Relaxed structures from a DFT study of Mo(CO)6 adsorbed on Si(110), with one H on each top Si atom

They can include metastable forms and reference structures, such as a clean host or a free molecule. Learned potentials proposed many of the starting structures, and made any amorphous part.

A slab (C6H24MoO6Si60), relaxed in r2SCAN+rVV10 with the first 24 atoms held:
97
Lattice="11.531 0 0 0 10.8715 0 0 0 31" pbc="T T F"
H 0 0.874 5
H 3.844 0.874 5
H 7.687 0.874 5
H 1.922 3.203 5
H 5.766 3.203 5
H 9.609 3.203 5
H 0 6.309 5
H 3.844 6.309 5
H 7.687 6.309 5
H 1.922 8.639 5
H 5.766 8.639 5
H 9.609 8.639 5
Si 0 0 6.214
Si 3.844 0 6.214
Si 7.687 0 6.214
Si 1.922 4.077 6.214
Si 5.766 4.077 6.214
Si 9.609 4.077 6.214
Si 0 5.436 6.214
Si 3.844 5.436 6.214
Si 7.687 5.436 6.214
Si 1.922 9.513 6.214
Si 5.766 9.513 6.214
Si 9.609 9.513 6.214
Si 0.001 1.359 8.129
Si 3.844 1.359 8.128
Si 7.688 1.358 8.129
Si 1.923 2.718 8.129
Si 5.766 2.718 8.127
Si 9.61 2.718 8.127
Si 0.001 6.795 8.129
Si 3.844 6.796 8.129
Si 7.688 6.796 8.128
Si 1.923 8.154 8.129
Si 5.766 8.154 8.129
Si 9.61 8.154 8.129
Si 0.002 -0.001 10.047
Si 1.923 4.078 10.048
Si 5.767 4.08 10.043
Si 9.611 4.079 10.044
Si 0.002 5.438 10.049
Si 3.844 5.438 10.049
Si 7.689 5.438 10.047
Si 1.923 9.51 10.05
Si 5.766 9.511 10.049
Si 9.612 9.511 10.049
Si 3.844 10.87 10.046
Si 7.689 10.869 10.048
Si 0.001 1.36 11.966
Si 3.847 1.36 11.963
Si 7.689 1.361 11.965
Si 1.924 2.718 11.967
Si 5.768 2.72 11.96
Si 9.611 2.72 11.961
Si 0.004 6.791 11.973
Si 3.844 6.792 11.974
Si 7.689 6.795 11.969
Si 1.924 8.158 11.976
Si 5.766 8.153 11.97
Si 9.613 8.152 11.97
Si 1.925 4.083 13.881
Si 5.772 4.078 13.874
Si 9.608 4.08 13.875
Si 0 5.422 13.886
Si 3.85 5.422 13.886
Si 7.689 5.426 13.877
Si 1.925 9.529 13.889
Si 5.768 9.524 13.879
Si 9.611 9.523 13.879
Si 0 10.869 13.88
Si 3.849 10.87 13.877
Si 7.69 10.866 13.877
H 3.866 0.889 15.079
H 7.689 0.867 15.092
H 11.517 0.885 15.084
H 1.928 3.196 15.089
H 5.79 3.184 15.069
H 9.59 3.187 15.072
H 0.002 6.307 15.09
H 3.849 6.303 15.094
H 7.688 6.296 15.092
H 1.926 8.647 15.094
H 5.767 8.653 15.094
H 9.611 8.652 15.095
O 1.97 0.084 17.168
O 4.242 4.111 17.224
O 11.245 4.122 17.168
C 1.964 1.042 17.789
C 0.516 3.607 17.796
C 3.422 3.601 17.833
Mo 1.952 2.725 18.969
C 0.479 1.879 20.126
C 3.393 1.871 20.159
C 1.942 4.38 20.186
O 4.196 1.401 20.82
O 11.191 1.415 20.77
O 1.937 5.298 20.862

A slab (C6H24MoO6Si60), relaxed in r2SCAN+rVV10 with the first 24 atoms held:
97
Lattice="11.531 0 0 0 10.8715 0 0 0 31" pbc="T T F"
H 0 0.874 5
H 3.844 0.874 5
H 7.687 0.874 5
H 1.922 3.203 5
H 5.766 3.203 5
H 9.609 3.203 5
H 0 6.309 5
H 3.844 6.309 5
H 7.687 6.309 5
H 1.922 8.639 5
H 5.766 8.639 5
H 9.609 8.639 5
Si 0 0 6.214
Si 3.844 0 6.214
Si 7.687 0 6.214
Si 1.922 4.077 6.214
Si 5.766 4.077 6.214
Si 9.609 4.077 6.214
Si 0 5.436 6.214
Si 3.844 5.436 6.214
Si 7.687 5.436 6.214
Si 1.922 9.513 6.214
Si 5.766 9.513 6.214
Si 9.609 9.513 6.214
Si 0 1.359 8.127
Si 3.843 1.359 8.129
Si 7.688 1.36 8.128
Si 1.922 2.718 8.129
Si 5.765 2.718 8.129
Si 9.61 2.718 8.129
Si 0 6.794 8.13
Si 3.843 6.795 8.128
Si 7.687 6.795 8.128
Si 1.922 8.154 8.13
Si 5.765 8.153 8.127
Si 9.609 8.153 8.128
Si 0 -0.001 10.045
Si 3.843 -0.001 10.048
Si 1.922 4.076 10.049
Si 5.764 4.077 10.048
Si 9.609 4.077 10.048
Si 3.842 5.436 10.047
Si 7.686 5.435 10.047
Si 1.921 9.512 10.05
Si 5.766 9.513 10.044
Si 9.609 9.511 10.047
Si 7.688 10.87 10.045
Si 0.001 5.436 10.05
Si 3.844 1.358 11.969
Si 7.687 1.353 11.966
Si 11.529 1.361 11.96
Si 1.922 2.718 11.97
Si 5.767 2.715 11.967
Si 9.607 2.718 11.967
Si 0.001 6.795 11.972
Si 3.843 6.796 11.966
Si 7.686 6.793 11.966
Si 1.921 8.158 11.975
Si 5.765 8.153 11.961
Si 9.608 8.151 11.967
Si 11.52 0 13.872
Si 1.925 4.084 13.883
Si 5.767 4.082 13.876
Si 9.61 4.084 13.879
Si 0.002 5.426 13.883
Si 3.847 5.426 13.874
Si 7.688 5.425 13.878
Si 1.915 9.534 13.885
Si 5.766 9.513 13.875
Si 9.607 9.518 13.875
Si 3.848 10.862 13.881
Si 7.685 10.86 13.88
H 3.866 0.87 15.091
H 7.691 0.873 15.083
H 11.497 0.885 15.073
H 1.928 3.208 15.094
H 5.764 3.208 15.091
H 9.607 3.21 15.092
H 0.002 6.301 15.096
H 3.857 6.303 15.082
H 7.685 6.299 15.091
H 5.758 8.617 15.072
H 9.614 8.647 15.091
H 1.907 8.66 15.098
O 1.731 0.874 17.181
O 6.13 10.461 17.279
O 2.746 7.236 17.416
C 2.381 0.193 17.826
C 5.189 10.236 17.886
C 3.035 8.192 17.968
Mo 3.53 9.874 19.044
C 4.007 0.648 20.174
C 1.889 9.553 20.237
C 4.671 8.702 20.287
O 4.272 1.56 20.807
O 0.977 9.382 20.901
O 5.305 8.053 20.978

A slab (C6H24MoO6Si60), relaxed in r2SCAN+rVV10 with the first 24 atoms held:
97
Lattice="11.531 0 0 0 10.8715 0 0 0 31" pbc="T T F"
H 0 0.874 5
H 3.844 0.874 5
H 7.687 0.874 5
H 1.922 3.203 5
H 5.766 3.203 5
H 9.609 3.203 5
H 0 6.309 5
H 3.844 6.309 5
H 7.687 6.309 5
H 1.922 8.639 5
H 5.766 8.639 5
H 9.609 8.639 5
Si 0 0 6.214
Si 3.844 0 6.214
Si 7.687 0 6.214
Si 1.922 4.077 6.214
Si 5.766 4.077 6.214
Si 9.609 4.077 6.214
Si 0 5.436 6.214
Si 3.844 5.436 6.214
Si 7.687 5.436 6.214
Si 1.922 9.513 6.214
Si 5.766 9.513 6.214
Si 9.609 9.513 6.214
Si 0 1.359 8.128
Si 3.844 1.359 8.128
Si 7.688 1.359 8.129
Si 1.922 2.718 8.129
Si 5.766 2.718 8.127
Si 9.609 2.718 8.128
Si 0.001 6.795 8.129
Si 3.844 6.795 8.129
Si 7.688 6.796 8.128
Si 1.922 8.154 8.129
Si 5.766 8.154 8.129
Si 9.61 8.154 8.129
Si 3.843 -0.001 10.047
Si 1.922 4.078 10.048
Si 5.765 4.079 10.043
Si 9.61 4.079 10.044
Si 0.001 5.438 10.049
Si 3.843 5.438 10.049
Si 7.688 5.438 10.047
Si 1.922 9.511 10.05
Si 5.765 9.511 10.049
Si 9.61 9.511 10.049
Si 0.001 10.87 10.046
Si 7.688 10.87 10.048
Si -0.001 1.36 11.964
Si 3.845 1.36 11.964
Si 7.688 1.361 11.965
Si 1.922 2.718 11.968
Si 5.766 2.72 11.96
Si 9.61 2.72 11.962
Si 0.003 6.792 11.973
Si 3.842 6.792 11.974
Si 7.688 6.795 11.969
Si 1.922 8.158 11.976
Si 5.764 8.152 11.97
Si 9.611 8.152 11.97
Si 1.922 4.083 13.882
Si 5.771 4.079 13.874
Si 9.607 4.08 13.877
Si 3.848 5.422 13.887
Si 7.688 5.426 13.878
Si 11.529 5.423 13.886
Si 1.922 9.529 13.889
Si 5.766 9.523 13.879
Si 9.609 9.523 13.878
Si 3.847 10.87 13.878
Si 7.688 10.866 13.877
Si 11.528 10.87 13.878
H 3.863 0.887 15.081
H 7.688 0.867 15.092
H 11.511 0.888 15.079
H 1.922 3.197 15.09
H 5.788 3.184 15.07
H 9.592 3.189 15.075
H 0 6.307 15.091
H 3.847 6.304 15.093
H 7.687 6.297 15.093
H 1.922 8.646 15.094
H 5.766 8.653 15.095
H 9.609 8.653 15.094
O 1.905 0.08 17.135
O 4.205 4.104 17.201
O 11.223 4.142 17.224
C 1.918 1.032 17.765
C 0.498 3.613 17.835
C 3.397 3.584 17.817
Mo 1.946 2.697 18.969
C 0.487 1.845 20.138
C 3.402 1.803 20.11
C 1.983 4.325 20.221
O 4.213 1.308 20.741
O 11.206 1.376 20.787
O 2.007 5.226 20.921

A slab (C6H24MoO6Si60), relaxed in r2SCAN+rVV10 with the first 24 atoms held:
97
Lattice="11.531 0 0 0 10.8715 0 0 0 31" pbc="T T F"
H 0 0.874 5
H 3.844 0.874 5
H 7.687 0.874 5
H 1.922 3.203 5
H 5.766 3.203 5
H 9.609 3.203 5
H 0 6.309 5
H 3.844 6.309 5
H 7.687 6.309 5
H 1.922 8.639 5
H 5.766 8.639 5
H 9.609 8.639 5
Si 0 0 6.214
Si 3.844 0 6.214
Si 7.687 0 6.214
Si 1.922 4.077 6.214
Si 5.766 4.077 6.214
Si 9.609 4.077 6.214
Si 0 5.436 6.214
Si 3.844 5.436 6.214
Si 7.687 5.436 6.214
Si 1.922 9.513 6.214
Si 5.766 9.513 6.214
Si 9.609 9.513 6.214
Si -0.001 1.359 8.129
Si 3.845 1.359 8.129
Si 7.687 1.36 8.128
Si 1.922 2.716 8.127
Si 5.766 2.718 8.13
Si 9.609 2.718 8.129
Si 0 6.796 8.127
Si 3.844 6.796 8.127
Si 7.687 6.794 8.13
Si 1.922 8.155 8.129
Si 5.766 8.154 8.129
Si 9.608 8.154 8.129
Si 3.846 0.001 10.048
Si 7.688 0.003 10.049
Si 11.529 0 10.048
Si 1.922 4.075 10.046
Si 9.61 4.076 10.05
Si 0.001 5.435 10.043
Si 3.843 5.434 10.043
Si 7.688 5.435 10.049
Si 1.923 9.516 10.047
Si 5.768 9.513 10.048
Si 9.608 9.513 10.048
Si 5.766 4.076 10.051
Si 3.846 1.358 11.97
Si 7.687 1.361 11.97
Si 11.529 1.357 11.969
Si 1.922 2.713 11.963
Si 5.766 2.722 11.977
Si 9.61 2.721 11.974
Si 0.002 6.796 11.958
Si 3.843 6.795 11.958
Si 7.688 6.795 11.969
Si 1.923 8.156 11.965
Si 5.765 8.152 11.967
Si 9.61 8.154 11.967
Si 1.923 4.082 13.868
Si 5.761 4.096 13.888
Si 9.617 4.095 13.884
Si 0.01 5.434 13.869
Si 3.835 5.434 13.87
Si 7.69 5.431 13.885
Si 1.922 9.519 13.879
Si 5.766 9.517 13.878
Si 9.609 9.518 13.879
Si 0 10.861 13.88
Si 3.844 10.86 13.88
Si 7.687 10.86 13.876
H -0.001 0.864 15.092
H 3.846 0.863 15.093
H 7.685 0.863 15.086
H 1.922 3.214 15.087
H 5.755 3.225 15.104
H 9.626 3.221 15.098
H 0.034 6.317 15.071
H 3.807 6.321 15.07
H 7.693 6.315 15.092
H 1.921 8.644 15.092
H 5.766 8.641 15.091
H 9.608 8.642 15.091
O 5.442 6.406 17.243
O 7.812 2.472 17.294
O 9.983 6.559 17.265
C 7.793 3.436 17.904
C 6.269 5.942 17.878
C 9.18 6.039 17.888
Mo 7.748 5.139 19.055
C 9.232 4.356 20.242
C 7.69 6.816 20.239
C 6.325 4.264 20.25
O 5.536 3.78 20.917
O 10.058 3.925 20.9
O 7.652 7.746 20.898
